Relaxed surfaces of YTe3 (Cmcm)

Miller indices refer to the conventional cell with roughly a = 4.3 Å, b = 25.5 Å, c = 4.3 Å. A slab's termination, or an adsorbate's site, needn't be the most stable one. Unless it was free, the lattice is the bulk crystal's, which may come from another functional.

A (010) slab (6 Te and 2 Y atoms), relaxed in r2SCAN+rVV10:
8
Lattice="4.2711 0 0 0 4.3633 0 0 0 24.4326" pbc="T T F"
Te 0 1.091 7.636
Te 2.136 3.272 7.64
Y 0 3.272 10.161
Te 2.136 1.091 11.081
Te 0 3.272 13.352
Y 2.136 1.091 14.271
Te 0 1.091 16.793
Te 2.136 3.272 16.797
